Relaxed point defects in GaS (P63/mmc)

Each is one defect in a periodic cell, named by the atoms that it adds and removes. Nearby atoms may have rearranged, and its site needn't be the most stable one. Unless it was free, the lattice is the bulk crystal's, which may come from another functional.

One S vacancy (Ga36S35), relaxed in HSE06+D3(BJ):
71
Lattice="-10.6824 0 0 5.3412 -9.2512 0 0 0 15.1399" pbc="T T T"
S 0 -4.112 1.427
S -5.341 -1.028 1.426
S -1.866 -7.184 1.499
S 1.866 -7.184 1.499
S -7.088 -4.192 1.499
S -3.594 -4.192 1.499
S -8.955 -0.959 1.499
S -1.728 -0.959 1.499
Ga -5.341 -8.973 2.536
Ga -6.881 -6.306 2.536
Ga -3.801 -6.306 2.536
Ga 0 -6.161 2.503
Ga -5.341 -3.076 2.515
Ga -1.775 -3.087 2.503
Ga 1.775 -3.087 2.503
Ga -7.115 -0.004 2.515
Ga -3.568 -0.004 2.515
Ga 0 -6.163 4.939
Ga -1.776 -3.086 4.939
Ga 1.776 -3.086 4.939
Ga -5.341 -9.186 4.996
Ga -7.065 -6.2 4.996
Ga -3.618 -6.2 4.996
Ga -5.341 -3.062 4.951
Ga -7.103 -0.011 4.951
Ga -3.579 -0.011 4.951
S -1.781 -7.195 6.002
S 1.781 -7.195 6.002
S -7.121 -4.112 6.002
S -3.561 -4.112 6.002
S 0 -4.112 6.014
S -8.902 -1.028 6.002
S -1.78 -1.028 6.002
S -5.341 -1.028 6.056
S -5.341 -7.195 6.177
S -1.781 -5.14 9.046
S 1.781 -5.14 9.046
S 0 -2.055 9.046
S -3.554 -8.227 9.055
S 0 -8.229 9.061
S 3.554 -8.227 9.055
S -5.341 -5.132 9.055
S -7.117 -2.053 9.061
S -3.565 -2.053 9.061
Ga -3.561 -6.168 10.115
Ga 0 -6.167 10.114
Ga 3.561 -6.168 10.115
Ga -5.341 -3.084 10.135
Ga -1.78 -3.084 10.114
Ga 1.78 -3.084 10.114
Ga -7.122 0 10.135
Ga -3.561 0 10.135
Ga 0 0 10.115
Ga -1.783 -9.25 12.578
Ga 1.783 -9.25 12.578
Ga 5.341 -9.25 12.553
Ga -3.562 -6.168 12.553
Ga 0 -6.167 12.552
Ga 3.562 -6.168 12.553
Ga -5.341 -3.086 12.578
Ga -1.78 -3.084 12.552
Ga 1.78 -3.084 12.552
S -3.573 -8.216 13.635
S 0 -8.214 13.637
S 3.573 -8.216 13.635
S -5.341 -5.154 13.635
S -1.78 -5.14 13.617
S 1.78 -5.14 13.617
S -7.129 -2.06 13.637
S -3.553 -2.06 13.637
S 0 -2.056 13.617

One Ga vacancy (Ga35S36), relaxed in r2SCAN+rVV10:
71
Lattice="-10.7429 0 0 5.3715 -9.3037 0 0 0 15.5072" pbc="T T T"
S 1.71 -7.189 1.513
S -3.671 -4.083 1.518
S -1.844 -7.254 1.602
S -5.446 -7.189 1.551
S -0.012 -4.079 1.602
S -7.315 -3.965 1.596
S -5.595 -0.986 1.596
S -1.868 -0.992 1.551
Ga -7.181 -6.155 2.482
Ga -3.702 -6.175 2.511
Ga -1.874 -3.009 2.511
Ga -3.632 -0.007 2.482
Ga -0.045 -6.176 2.628
Ga -5.446 -3.058 2.612
S -9.469 -0.735 2.591
Ga -1.871 -9.224 2.843
Ga 1.681 -3.071 2.843
Ga -10.375 -0.212 4.76
Ga -7.131 -6.252 4.919
Ga -3.475 -6.202 4.947
Ga -1.738 -3.193 4.947
Ga -3.522 -0.001 4.919
Ga 0.043 -6.227 5.079
Ga -5.326 -3.127 5.069
Ga -8.859 -3.244 5.241
Ga -6.991 -0.009 5.241
S -5.27 -7.433 5.766
S -1.569 -1.022 5.766
S 1.871 -7.282 6.081
S -3.524 -4.168 6.097
S -1.752 -7.205 6.197
S -7.025 -4.278 6.193
S -0.008 -4.184 6.197
S -8.812 -1.114 6.214
S -5.179 -1.08 6.193
S -3.595 -8.26 9.338
S -0.008 -8.264 9.337
S 3.577 -8.267 9.328
S -5.371 -5.17 9.344
S 1.781 -5.165 9.337
S -7.166 -2.065 9.336
S -3.579 -2.066 9.344
S -0.015 -2.06 9.338
S -1.805 -5.16 9.36
Ga -1.804 -9.296 10.402
Ga 1.787 -9.297 10.405
Ga 5.362 -9.298 10.415
Ga -3.589 -6.204 10.429
Ga -0.01 -6.197 10.41
Ga 3.573 -6.202 10.405
Ga -5.377 -3.098 10.405
Ga -1.793 -3.093 10.429
Ga 1.777 -3.093 10.402
Ga -1.809 -9.292 12.842
Ga 1.783 -9.295 12.849
Ga 3.57 -6.2 12.849
Ga -5.381 -3.095 12.848
Ga 1.772 -3.09 12.842
Ga 5.357 -9.295 12.861
Ga -3.597 -6.2 12.874
Ga -0.011 -6.196 12.852
Ga -1.8 -3.088 12.874
S -3.592 -8.271 13.934
S -0.015 -8.266 13.908
S 3.565 -8.26 13.923
S -5.392 -5.156 13.922
S -1.8 -5.163 13.929
S 1.78 -5.158 13.908
S -7.179 -2.057 13.904
S -3.601 -2.056 13.922
S -0.005 -2.057 13.934
